Relaxed surfaces of InAl3As4 (P-43m)

Miller indices refer to the conventional cell with roughly a = 5.8 Å. A slab's termination, or an adsorbate's site, needn't be the most stable one. Unless it was free, the lattice is the bulk crystal's, which may come from another functional.

A (110) slab (9 Al, 12 As and 3 In atoms), relaxed in r2SCAN+rVV10 with the first 8 atoms held:
24
Lattice="5.7638 0 0 0 8.1512 0 0 0 24.6148" pbc="T T F"
Al 0 0 11.246
As 4.262 1.952 11.246
In 0 4.076 11.246
As 4.262 6.199 11.246
As 1.502 0 13.198
Al 2.882 2.038 13.283
Al 2.882 6.113 13.283
As 1.502 4.076 13.369
As 4.092 2.138 6.983
As 4.092 6.013 6.983
In 5.392 0 7.58
Al 5.34 4.076 7.677
Al 2.926 2.038 9.146
As 1.531 4.076 9.108
Al 2.926 6.113 9.146
As 1.542 0 9.308
As 4.305 2.118 15.296
As 4.305 6.033 15.296
In 0.078 0 15.438
Al 0.034 4.076 15.384
Al 2.488 2.063 16.9
Al 2.488 6.088 16.9
As 1.26 4.076 17.517
As 1.478 0 17.697

A (110) slab (18 Al, 24 As and 6 In atoms), relaxed in r2SCAN+rVV10:
48
Lattice="8.1512 0 0 0 11.5276 0 0 0 26.5668" pbc="T T F"
As 7.072 4.74 7.305
As 1.439 10.504 7.305
Al 7.687 2.758 8.446
Al 0.824 8.522 8.446
In 5.008 5.599 8.916
In 3.503 11.363 8.916
As 1.866 1.987 9.082
As 6.645 7.751 9.082
As 6.174 1.029 9.228
As 2.336 6.793 9.228
Al 0.069 5.748 9.27
Al 0.291 11.511 9.27
Al 6.19 2.587 11.215
Al 2.191 3.058 11.212
As 8.149 4.163 11.185
As 4.367 4.268 11.196
Al 2.321 8.351 11.215
Al 6.319 8.822 11.212
As 0.362 9.927 11.185
As 4.144 10.032 11.196
In 0.421 0.012 13.246
As 6.255 1.245 13.246
As 2.423 1.666 13.246
Al 4.329 5.694 13.246
In 8.089 5.776 13.246
As 2.256 7.008 13.246
As 6.088 7.43 13.246
Al 4.181 11.458 13.246
Al 6.19 2.587 15.278
Al 2.191 3.058 15.281
As 8.149 4.163 15.308
As 4.367 4.268 15.297
Al 2.321 8.351 15.278
Al 6.319 8.822 15.281
As 0.362 9.927 15.308
As 4.144 10.032 15.297
Al 0.069 5.748 17.223
Al 0.291 11.511 17.223
As 6.174 1.029 17.265
As 2.336 6.793 17.265
As 1.866 1.987 17.411
As 6.645 7.751 17.411
In 5.008 5.599 17.577
In 3.503 11.363 17.577
Al 7.687 2.758 18.047
Al 0.824 8.522 18.047
As 7.072 4.74 19.188
As 1.439 10.504 19.188

A (210) slab (12 Al, 16 As and 4 In atoms), relaxed in r2SCAN+rVV10 with the first 14 atoms held:
32
Lattice="5.7638 0 0 0 12.8882 0 0 0 25.9394" pbc="T T F"
Al 2.882 5.155 11.036
Al 0 11.599 11.036
As 4.262 0.563 11.654
As 1.502 7.061 11.762
In 0 2.578 12.325
Al 2.882 9.022 12.325
As 1.502 10.982 12.888
As 4.262 4.592 12.997
Al 2.882 0 13.614
Al 0 6.444 13.614
As 4.262 8.296 14.231
As 1.502 1.906 14.34
Al 2.882 3.866 14.903
In 0 10.311 14.903
As 3.928 2.184 7.713
In 5.7 0.503 8.159
As 3.993 5.834 8.925
Al 5.228 3.813 9.004
As 1.674 11.936 9.155
Al 2.796 1.202 9.748
In 5.353 7.674 10.134
As 1.474 3.245 10.267
As 4.111 9.896 10.339
As 1.262 5.641 15.608
As 4.186 12.342 15.613
Al 2.431 7.714 15.717
Al 5.693 1.397 16.21
As 4.382 3.372 16.85
Al 2.879 1.592 16.997
Al 2.273 11.542 16.959
As 1.294 9.39 17.064
As 1.176 0.451 18.149

A (100) slab (9 Al, 12 As and 3 In atoms), relaxed in r2SCAN+rVV10 with the first 14 atoms held:
24
Lattice="5.7638 0 0 0 5.7638 0 0 0 31.6314" pbc="T T F"
As 4.262 1.502 11.432
As 1.502 4.262 11.432
In 0 0 12.934
Al 2.882 2.882 12.934
As 1.502 1.502 14.435
As 4.262 4.262 14.435
Al 2.882 0 15.816
Al 0 2.882 15.816
As 4.262 1.502 17.196
As 1.502 4.262 17.196
In 0 0 18.698
Al 2.882 2.882 18.698
As 1.502 1.502 20.199
As 4.262 4.262 20.199
In 0 0 8.192
As 1.714 1.714 8.575
As 4.049 4.049 8.575
Al 2.882 0 10.031
Al 0 2.882 10.031
Al 2.882 0 21.616
Al 0 2.882 21.616
Al 2.882 2.882 22.8
As 4.502 1.262 23.076
As 1.262 4.502 23.076

A (331) slab (24 Al, 32 As and 8 In atoms), relaxed in r2SCAN+rVV10 with the first 24 atoms held:
64
Lattice="8.1512 0 0 4.0756 17.7652 0 0 0 25.2629" pbc="T T F"
As 2.124 2.278 11.137
As 6.028 2.278 11.137
As 8.151 11.299 11.081
As 4.076 11.259 11.248
Al 4.076 3.74 11.481
In 8.151 3.74 11.481
Al 6.113 12.623 11.481
Al 10.189 12.623 11.481
As 8.151 16.909 12.404
As 2.124 7.889 12.459
As 6.028 7.889 12.459
As 4.076 16.87 12.571
Al 2.038 0.468 12.804
Al 6.113 0.468 12.804
Al 4.076 9.35 12.804
In 8.151 9.35 12.804
As 4.076 4.754 13.726
As 6.028 13.499 13.782
As 10.275 13.499 13.782
As 8.151 4.714 13.893
Al 2.038 6.078 14.126
Al 6.113 6.078 14.126
Al 4.076 14.96 14.126
In 8.151 14.96 14.126
As 1.938 3.016 6.986
As 6.213 3.016 6.986
In 4.076 4.114 7.867
Al 8.151 4.07 7.917
As 6.218 8.689 8.247
As 10.084 8.689 8.247
As 4.076 17.66 8.235
Al 1.894 1.32 8.797
Al 6.257 1.32 8.797
As 4.076 0.106 9.027
In 4.076 9.805 9.117
Al 8.151 9.731 9.218
As 8.151 5.703 9.738
As 6.194 14.249 9.697
As 10.108 14.249 9.697
As 4.076 5.682 9.948
Al 2.029 7.053 10.083
Al 6.122 7.053 10.083
In 4.076 15.852 10.082
Al 8.151 15.679 10.195
Al 6.016 11.458 14.975
Al 10.286 11.458 14.975
As 1.961 1.377 15.101
As 6.19 1.377 15.101
As 4.076 10.068 15.22
As 8.151 10.327 15.414
Al 8.151 2.8 15.509
In 4.076 2.841 15.574
Al 8.151 7.984 16.211
Al 6.081 16.973 16.191
Al 10.221 16.973 16.191
As 2.149 7.02 16.431
As 6.002 7.02 16.431
As 4.076 15.625 16.514
As 8.151 15.788 16.672
Al 1.992 4.833 17.483
Al 6.16 4.833 17.483
In 4.076 8.675 17.792
As 8.151 3.499 17.872
As 4.076 3.722 18.086

A (331) slab (24 Al, 32 As and 8 In atoms), relaxed in r2SCAN+rVV10 with the first 24 atoms held:
64
Lattice="8.1512 0 0 4.0756 17.7652 0 0 0 25.2629" pbc="T T F"
As 2.124 2.278 11.137
As 6.028 2.278 11.137
As 8.151 11.299 11.081
As 4.076 11.259 11.248
Al 4.076 3.74 11.481
In 8.151 3.74 11.481
Al 6.113 12.623 11.481
Al 10.189 12.623 11.481
As 8.151 16.909 12.404
As 2.124 7.889 12.459
As 6.028 7.889 12.459
As 4.076 16.87 12.571
Al 2.038 0.468 12.804
Al 6.113 0.468 12.804
Al 4.076 9.35 12.804
In 8.151 9.35 12.804
As 4.076 4.754 13.726
As 6.028 13.499 13.782
As 10.275 13.499 13.782
As 8.151 4.714 13.893
Al 2.038 6.078 14.126
Al 6.113 6.078 14.126
Al 4.076 14.96 14.126
In 8.151 14.96 14.126
As 1.936 3.012 6.976
As 6.215 3.012 6.976
In 4.076 4.118 7.851
Al 8.151 4.057 7.923
As 6.224 8.689 8.245
As 10.079 8.689 8.245
As 4.076 17.704 8.42
Al 1.941 1.331 8.797
Al 6.21 1.331 8.797
As 4.076 0.064 9.004
In 4.076 9.802 9.115
Al 8.151 9.736 9.221
As 8.151 5.698 9.735
As 6.202 14.243 9.703
As 10.1 14.243 9.703
As 4.076 5.678 9.939
Al 2.031 7.051 10.081
Al 6.12 7.051 10.081
In 4.076 15.73 10.117
Al 8.151 15.638 10.196
Al 6.015 11.462 14.982
Al 10.288 11.462 14.982
As 1.956 1.382 15.1
As 6.195 1.382 15.1
As 4.076 10.069 15.224
As 8.151 10.327 15.414
Al 8.151 2.811 15.524
In 4.076 2.841 15.573
Al 8.151 7.984 16.216
Al 6.082 16.98 16.192
Al 10.221 16.98 16.192
As 2.157 7.027 16.429
As 5.994 7.027 16.429
As 4.076 15.633 16.517
As 8.151 15.792 16.671
Al 1.996 4.842 17.486
Al 6.155 4.842 17.486
In 4.076 8.691 17.798
As 8.151 3.516 17.888
As 4.076 3.719 18.084

A (310) slab (36 Al, 48 As and 12 In atoms), relaxed in r2SCAN+rVV10:
96
Lattice="11.5276 0 0 0 18.2267 0 0 0 25.3528" pbc="T T F"
As 4.911 17.471 7.206
As 4.848 8.491 7.374
As 1.551 15.662 7.791
As 6.88 16.035 7.767
As 1.281 6.613 7.945
As 6.662 6.838 7.915
Al 2.303 4.487 8.016
Al 2.315 13.426 8.041
In 5.405 1.433 8.427
In 0.48 2.566 8.444
Al 5.442 10.442 8.623
Al 0.502 11.713 8.686
As 9.798 3.827 8.807
As 9.861 12.711 8.788
Al 3.006 7.997 9.009
As 4.428 12.627 8.99
Al 3.126 17.081 8.997
As 4.374 3.736 9.05
Al 8.136 8.017 9.392
Al 8.171 17.232 9.418
Al 11.424 5.491 9.706
In 11.472 14.644 9.656
In 5.946 14.647 9.848
As 1.652 0.737 9.919
Al 5.796 5.606 9.905
As 1.694 9.969 9.904
As 7.378 10.195 10.001
As 7.269 1.072 10.188
As 9.999 7.248 10.74
Al 8.797 2.911 10.806
As 10.023 16.503 10.817
Al 2.936 2.679 10.855
Al 3.002 11.826 10.92
Al 8.821 11.996 10.86
As 4.248 7.171 10.958
As 4.368 16.404 10.998
As 1.481 4.592 11.536
As 7.274 4.679 11.652
In 0.066 9.083 11.748
As 1.501 13.656 11.682
Al 0.087 18.215 11.685
In 5.792 9.086 11.865
As 7.312 13.676 11.859
Al 5.808 18.21 11.893
As 10.106 1.738 12.544
Al 8.614 6.468 12.643
As 4.323 1.767 12.664
Al 2.85 6.291 12.71
As 10.086 10.992 12.689
Al 2.904 15.433 12.671
Al 8.668 15.552 12.682
As 4.342 11.021 12.809
In 0.029 3.672 13.488
Al 0.044 12.776 13.46
As 1.548 17.31 13.494
In 5.829 3.675 13.604
As 1.51 8.079 13.7
Al 5.851 12.77 13.667
As 7.265 17.33 13.671
As 7.244 8.166 13.816
Al 8.766 0.932 14.433
As 10.012 5.587 14.395
As 10.132 14.581 14.355
Al 3.057 0.763 14.493
Al 3.033 9.848 14.547
Al 8.7 10.08 14.498
As 4.259 14.483 14.536
As 4.235 5.511 14.613
As 1.506 11.687 15.165
As 1.614 2.564 15.352
As 7.458 2.79 15.449
Al 0.032 7.152 15.448
As 7.416 12.022 15.434
In 0.182 16.338 15.505
Al 5.66 7.268 15.647
In 5.708 16.341 15.697
Al 2.407 13.753 15.935
Al 2.372 4.742 15.961
Al 8.769 4.762 16.344
As 10.138 9.023 16.302
As 10.192 0.132 16.363
Al 8.89 13.905 16.356
As 4.034 8.931 16.546
As 4.098 0.048 16.564
Al 6.265 1.046 16.667
Al 11.206 2.317 16.729
In 6.244 10.193 16.909
In 11.169 11.325 16.926
Al 8.067 8.272 17.337
Al 8.079 17.559 17.312
As 0.898 5.921 17.438
As 7.045 6.146 17.408
As 1.117 14.951 17.586
As 7.315 15.323 17.562
As 10.612 4.268 17.979
As 10.674 13.515 18.147
